Relaxed structures from a DFT study of H2 adsorbed on bare RuAl(110)

They can include metastable forms and reference structures, such as a clean host or a free molecule. Learned potentials proposed many of the starting structures, and made any amorphous part.

A slab (Al32H2Ru32), relaxed in r2SCAN+rVV10 with the first 32 atoms held:
66
Lattice="11.9071 0 0 -5.9535 8.4196 0 0 0 23" pbc="T T F"
Al 1.488 0 5
Al 4.465 0 5
Al 7.442 0 5
Al 10.419 0 5
Ru 0 2.105 5
Ru 2.977 2.105 5
Ru 5.954 2.105 5
Ru 8.93 2.105 5
Al -1.488 4.21 5
Al 1.488 4.21 5
Al 4.465 4.21 5
Al 7.442 4.21 5
Ru -2.977 6.315 5
Ru 0 6.315 5
Ru 2.977 6.315 5
Ru 5.954 6.315 5
Ru 0 0 7.105
Ru 2.977 0 7.105
Ru 5.954 0 7.105
Ru 8.93 0 7.105
Al -1.488 2.105 7.105
Al 1.488 2.105 7.105
Al 4.465 2.105 7.105
Al 7.442 2.105 7.105
Ru -2.977 4.21 7.105
Ru 0 4.21 7.105
Ru 2.977 4.21 7.105
Ru 5.954 4.21 7.105
Al -4.465 6.315 7.105
Al -1.488 6.315 7.105
Al 1.488 6.315 7.105
Al 4.465 6.315 7.105
Al 1.49 0.004 9.187
Al 10.417 0.004 9.186
Ru 0 2.116 9.202
Ru 2.98 2.107 9.192
Ru 5.954 2.104 9.191
Ru 8.927 2.106 9.19
Al -1.498 4.21 9.197
Al 1.498 4.21 9.197
Al 4.467 4.21 9.192
Al 7.44 4.21 9.192
Ru -2.98 6.313 9.192
Ru 0 6.305 9.202
Ru 2.98 6.314 9.19
Ru 5.953 6.316 9.191
Al -1.49 8.416 9.187
Al 1.491 8.416 9.187
Ru 2.977 0 11.283
Ru 5.958 0.006 11.275
Ru 8.931 0 11.287
Al -1.49 2.114 11.287
Al 1.486 2.108 11.291
Al 4.468 2.1 11.288
Al 7.443 2.105 11.286
Ru 3.002 4.207 11.283
Ru 5.953 4.21 11.283
Ru 8.905 4.214 11.284
Al -4.468 6.32 11.289
Al -1.484 6.311 11.291
Al 1.489 6.305 11.287
Al 4.465 6.315 11.287
Ru 5.949 8.414 11.274
Ru 0 4.209 11.414
H -0.483 4.233 13.029
H 0.483 4.192 13.029

A slab (Al32H2Ru32), relaxed in r2SCAN+rVV10 with the first 32 atoms held:
66
Lattice="11.9071 0 0 -5.9535 8.4196 0 0 0 23" pbc="T T F"
Al 1.488 0 5
Al 4.465 0 5
Al 7.442 0 5
Al 10.419 0 5
Ru 0 2.105 5
Ru 2.977 2.105 5
Ru 5.954 2.105 5
Ru 8.93 2.105 5
Al -1.488 4.21 5
Al 1.488 4.21 5
Al 4.465 4.21 5
Al 7.442 4.21 5
Ru -2.977 6.315 5
Ru 0 6.315 5
Ru 2.977 6.315 5
Ru 5.954 6.315 5
Ru 0 0 7.105
Ru 2.977 0 7.105
Ru 5.954 0 7.105
Ru 8.93 0 7.105
Al -1.488 2.105 7.105
Al 1.488 2.105 7.105
Al 4.465 2.105 7.105
Al 7.442 2.105 7.105
Ru -2.977 4.21 7.105
Ru 0 4.21 7.105
Ru 2.977 4.21 7.105
Ru 5.954 4.21 7.105
Al -4.465 6.315 7.105
Al -1.488 6.315 7.105
Al 1.488 6.315 7.105
Al 4.465 6.315 7.105
Al 4.463 -0.001 9.192
Al 10.426 -0.001 9.199
Ru 0.003 2.102 9.19
Ru 2.976 2.106 9.191
Ru 5.95 2.102 9.192
Ru 8.93 2.094 9.202
Al -1.486 4.205 9.187
Al 1.486 4.213 9.186
Al 4.467 4.213 9.187
Al 7.44 4.206 9.188
Ru -2.976 6.312 9.191
Ru -0.003 6.315 9.19
Ru 2.976 6.324 9.202
Ru 5.957 6.316 9.192
Al -4.463 8.418 9.192
Al 1.48 8.419 9.199
Ru 5.928 0.002 11.283
Al 1.488 2.103 11.287
Al 4.462 2.108 11.289
Al 7.444 2.1 11.29
Al 10.419 2.094 11.288
Ru -2.973 4.214 11.274
Ru 0 4.208 11.287
Ru 2.973 4.202 11.274
Ru 5.953 4.208 11.284
Al -1.488 6.312 11.287
Al 1.487 6.322 11.287
Al 4.462 6.317 11.29
Al 7.445 6.308 11.289
Ru -5.929 8.415 11.283
Ru -2.977 8.418 11.284
Ru 2.975 8.418 11.418
H 8.446 0.013 13.037
H 3.45 8.398 13.039

A slab (Al32H2Ru32), relaxed in r2SCAN+rVV10 with the first 32 atoms held:
66
Lattice="11.9071 0 0 -5.9535 8.4196 0 0 0 23" pbc="T T F"
Al 1.488 0 5
Al 4.465 0 5
Al 7.442 0 5
Al 10.419 0 5
Ru 0 2.105 5
Ru 2.977 2.105 5
Ru 5.954 2.105 5
Ru 8.93 2.105 5
Al -1.488 4.21 5
Al 1.488 4.21 5
Al 4.465 4.21 5
Al 7.442 4.21 5
Ru -2.977 6.315 5
Ru 0 6.315 5
Ru 2.977 6.315 5
Ru 5.954 6.315 5
Ru 0 0 7.105
Ru 2.977 0 7.105
Ru 5.954 0 7.105
Ru 8.93 0 7.105
Al -1.488 2.105 7.105
Al 1.488 2.105 7.105
Al 4.465 2.105 7.105
Al 7.442 2.105 7.105
Ru -2.977 4.21 7.105
Ru 0 4.21 7.105
Ru 2.977 4.21 7.105
Ru 5.954 4.21 7.105
Al -4.465 6.315 7.105
Al -1.488 6.315 7.105
Al 1.488 6.315 7.105
Al 4.465 6.315 7.105
Al 1.497 0 9.198
Al 4.467 0 9.192
Al 7.44 0 9.192
Al 10.41 0 9.198
Ru 0 2.095 9.202
Ru 2.98 2.103 9.19
Ru 5.953 2.107 9.191
Ru 8.927 2.103 9.192
Al -1.49 4.206 9.187
Al 1.491 4.206 9.186
Al 4.463 4.214 9.186
Al 7.444 4.213 9.187
Ru -2.973 6.316 9.192
Ru 0 6.313 9.191
Ru 2.973 6.316 9.19
Ru 5.954 6.325 9.202
Ru 8.905 0.002 11.282
Al -1.486 2.101 11.29
Al 1.489 2.095 11.287
Al 4.465 2.105 11.287
Al 7.439 2.109 11.289
Ru -2.977 4.209 11.284
Ru 0.004 4.215 11.274
Ru 2.977 4.209 11.286
Ru 5.95 4.203 11.274
Al -4.468 6.318 11.29
Al -1.486 6.308 11.289
Al 1.489 6.313 11.287
Al 4.464 6.322 11.287
Ru -2.951 8.415 11.282
Ru 0 8.418 11.284
Ru 0 -0.001 11.415
H 11.425 0.02 13.031
H -5.473 8.398 13.031

A slab (Al32H2Ru32), relaxed in rev-vdW-DF2 with the first 32 atoms held:
66
Lattice="11.9714 0 0 -5.9857 8.465 0 0 0 23.1242" pbc="T T F"
Al 1.496 0 5.027
Al 4.489 0 5.027
Al 7.482 0 5.027
Al 10.475 0 5.027
Ru 0 2.116 5.027
Ru 2.993 2.116 5.027
Ru 5.986 2.116 5.027
Ru 8.978 2.116 5.027
Al -1.496 4.233 5.027
Al 1.496 4.233 5.027
Al 4.489 4.233 5.027
Al 7.482 4.233 5.027
Ru -2.993 6.349 5.027
Ru 0 6.349 5.027
Ru 2.993 6.349 5.027
Ru 5.986 6.349 5.027
Ru 0 0 7.143
Ru 2.993 0 7.143
Ru 5.986 0 7.143
Ru 8.978 0 7.143
Al -1.496 2.116 7.143
Al 1.496 2.116 7.143
Al 4.489 2.116 7.143
Al 7.482 2.116 7.143
Ru -2.993 4.233 7.143
Ru 0 4.233 7.143
Ru 2.993 4.233 7.143
Ru 5.986 4.233 7.143
Al -4.489 6.349 7.143
Al -1.496 6.349 7.143
Al 1.496 6.349 7.143
Al 4.489 6.349 7.143
Al 1.499 0.004 9.23
Al 10.472 0.004 9.229
Ru 2.997 2.12 9.241
Ru 5.986 2.114 9.24
Ru 8.975 2.118 9.239
Al -1.499 4.232 9.244
Al 1.499 4.233 9.244
Al 4.493 4.233 9.232
Al 7.479 4.232 9.232
Ru -2.997 6.346 9.241
Ru 2.997 6.346 9.239
Ru 5.986 6.351 9.24
Al -1.499 8.461 9.23
Al 1.499 8.46 9.229
Ru 0 2.127 9.25
Ru 0 6.338 9.25
Ru 2.993 0 11.325
Ru 5.989 0.006 11.315
Ru 8.978 0 11.328
Ru 3.02 4.231 11.322
Ru 5.986 4.232 11.327
Ru 8.95 4.234 11.322
Ru 5.982 8.459 11.315
Al -1.497 2.122 11.366
Al 1.493 2.119 11.37
Al 4.491 2.111 11.374
Al 7.482 2.114 11.371
Al -1.494 6.346 11.37
Al 1.496 6.342 11.367
Al -4.491 6.354 11.374
Al 4.489 6.351 11.372
Ru -0.001 4.232 11.463
H 0.468 4.209 13.113
H -0.479 4.256 13.11

A slab (Al32H2Ru32), relaxed in vdW-DF2 with the first 32 atoms held:
66
Lattice="12.2309 0 0 -6.1155 8.6486 0 0 0 23.6256" pbc="T T F"
Al 1.528 0 5.136
Al 4.586 0 5.136
Al 7.644 0 5.136
Al 10.702 0 5.136
Ru 0 2.162 5.136
Ru 3.058 2.162 5.136
Ru 6.116 2.162 5.136
Ru 9.173 2.162 5.136
Al -1.529 4.324 5.136
Al 1.529 4.324 5.136
Al 4.586 4.324 5.136
Al 7.644 4.324 5.136
Ru -3.058 6.487 5.136
Ru 0 6.487 5.136
Ru 3.058 6.487 5.136
Ru 6.116 6.487 5.136
Ru 0 0 7.298
Ru 3.058 0 7.298
Ru 6.116 0 7.298
Ru 9.173 0 7.298
Al -1.528 2.162 7.298
Al 1.529 2.162 7.298
Al 4.586 2.162 7.298
Al 7.644 2.162 7.298
Ru -3.058 4.324 7.298
Ru 0 4.324 7.298
Ru 3.058 4.324 7.298
Ru 6.116 4.324 7.298
Al -4.586 6.487 7.298
Al -1.528 6.487 7.298
Al 1.529 6.487 7.298
Al 4.586 6.487 7.298
Al 1.533 0.006 9.428
Al 10.698 0.006 9.427
Ru 0 2.176 9.447
Ru 3.062 2.17 9.436
Ru 6.116 2.16 9.436
Ru 9.169 2.169 9.434
Al 4.594 4.325 9.43
Al 7.637 4.325 9.43
Ru -3.062 6.481 9.436
Ru 0 6.474 9.448
Ru 3.062 6.482 9.434
Ru 6.115 6.491 9.436
Al -1.533 8.645 9.428
Al 1.533 8.645 9.428
Al -1.521 4.325 9.452
Al 1.521 4.326 9.452
Ru 3.058 0.002 11.576
Ru 6.119 0.007 11.564
Ru 9.173 0.002 11.58
Al -1.532 2.169 11.598
Al 1.529 2.165 11.602
Al 4.59 2.156 11.614
Al 7.643 2.159 11.612
Ru 3.089 4.324 11.565
Ru 6.115 4.326 11.581
Ru 9.142 4.328 11.565
Al -4.59 6.496 11.614
Al -1.529 6.487 11.602
Al 1.532 6.483 11.598
Al 4.588 6.492 11.612
Ru 6.112 8.645 11.564
Ru 0 4.326 11.738
H -0.415 4.346 13.523
H 0.414 4.306 13.523

A slab (Al32H2Ru32), relaxed in RPBE with the first 32 atoms held:
66
Lattice="12.0857 0 0 -6.0428 8.5458 0 0 0 23.345" pbc="T T F"
Al 1.51 0 5.075
Al 4.532 0 5.075
Al 7.554 0 5.075
Al 10.575 0 5.075
Ru 0 2.137 5.075
Ru 3.022 2.137 5.075
Ru 6.043 2.137 5.075
Ru 9.064 2.137 5.075
Al -1.51 4.273 5.075
Al 1.51 4.273 5.075
Al 4.532 4.273 5.075
Al 7.554 4.273 5.075
Ru -3.022 6.41 5.075
Ru 0 6.41 5.075
Ru 3.022 6.41 5.075
Ru 6.043 6.41 5.075
Ru 0 0 7.212
Ru 3.022 0 7.212
Ru 6.043 0 7.212
Ru 9.064 0 7.212
Al -1.51 2.137 7.212
Al 1.51 2.137 7.212
Al 4.532 2.137 7.212
Al 7.554 2.137 7.212
Ru -3.022 4.273 7.212
Ru 0 4.273 7.212
Ru 3.022 4.273 7.212
Ru 6.043 4.273 7.212
Al -4.532 6.41 7.212
Al -1.51 6.41 7.212
Al 1.51 6.41 7.212
Al 4.532 6.41 7.212
Al 1.513 0.004 9.325
Al 10.572 0.005 9.323
Ru 0 2.147 9.333
Ru 3.025 2.14 9.324
Ru 6.043 2.134 9.322
Ru 9.061 2.14 9.322
Al -1.515 4.273 9.337
Al 1.514 4.274 9.338
Al 4.536 4.273 9.327
Al 7.55 4.273 9.328
Ru -3.024 6.406 9.324
Ru 0 6.399 9.333
Ru 3.025 6.407 9.322
Ru 6.043 6.412 9.322
Al -1.513 8.542 9.325
Al 1.514 8.542 9.324
Ru 3.021 0 11.442
Ru 6.046 0.006 11.432
Ru 9.064 0.001 11.445
Ru 3.049 4.271 11.439
Ru 6.043 4.273 11.444
Ru 9.037 4.275 11.439
Ru 6.039 8.54 11.432
Al -1.509 2.146 11.454
Al 1.507 2.142 11.457
Al 4.534 2.132 11.457
Al 7.553 2.135 11.455
Al -4.535 6.415 11.457
Al -1.507 6.405 11.458
Al 1.51 6.401 11.454
Al 4.532 6.411 11.455
Ru 0 4.274 11.583
H 0.469 4.243 13.233
H -0.468 4.303 13.233
